Relaxed crystal structures

SbSeI (P3m1), relaxed in r2SCAN+rVV10:
{"group": "P3m1", "cell": {"a": 4.112, "c": 6.716}, "sites": [["Sb", "1a", 0, 0, 0], ["Se", "1b", "1/3", "2/3", 0.2187], ["I", "1c", "2/3", "1/3", 0.6852]]}

RhSeI (P3m1), relaxed in r2SCAN+rVV10:
{"group": "P3m1", "cell": {"a": 3.752, "c": 6.009}, "sites": [["Rh", "1a", 0, 0, 0], ["Se", "1b", "1/3", "2/3", 0.2069], ["I", "1c", "2/3", "1/3", 0.7307]]}

BiSeI (P3m1), relaxed in r2SCAN+rVV10:
{"group": "P3m1", "cell": {"a": 4.212, "c": 6.762}, "sites": [["Bi", "1a", 0, 0, 0], ["Se", "1b", "1/3", "2/3", 0.221], ["I", "1c", "2/3", "1/3", 0.6827]]}

CrSeI (P63mc), relaxed in r2SCAN+rVV10:
{"group": "P6_3mc", "cell": {"a": 3.759, "c": 12.708}, "sites": [["Cr", "2b", "1/3", "2/3", 0], ["Se", "2a", 0, 0, 0.1002], ["I", "2b", "1/3", "2/3", 0.3625]]}

InSeI (P3m1), relaxed in r2SCAN+rVV10:
{"group": "P3m1", "cell": {"a": 4.036, "c": 6.604}, "sites": [["In", "1a", 0, 0, 0], ["Se", "1b", "1/3", "2/3", 0.1965], ["I", "1c", "2/3", "1/3", 0.6937]]}

GaSeI (P3m1), relaxed in r2SCAN+rVV10:
{"group": "P3m1", "cell": {"a": 3.895, "c": 6.84}, "sites": [["Ga", "1a", 0, 0, 0], ["Se", "1b", "1/3", "2/3", 0.1568], ["I", "1a", 0, 0, 0.6392]]}

InSeI (P3m1), relaxed in r2SCAN+rVV10:
{"group": "P3m1", "cell": {"a": 4.116, "c": 7.038}, "sites": [["In", "1a", 0, 0, 0], ["Se", "1b", "1/3", "2/3", 0.1672], ["I", "1a", 0, 0, 0.6228]]}

InSeI (P63mc), relaxed in r2SCAN+rVV10:
{"group": "P6_3mc", "cell": {"a": 4.121, "c": 13.921}, "sites": [["In", "2b", "1/3", "2/3", 0], ["Se", "2a", 0, 0, 0.0842], ["I", "2b", "1/3", "2/3", 0.8091]]}
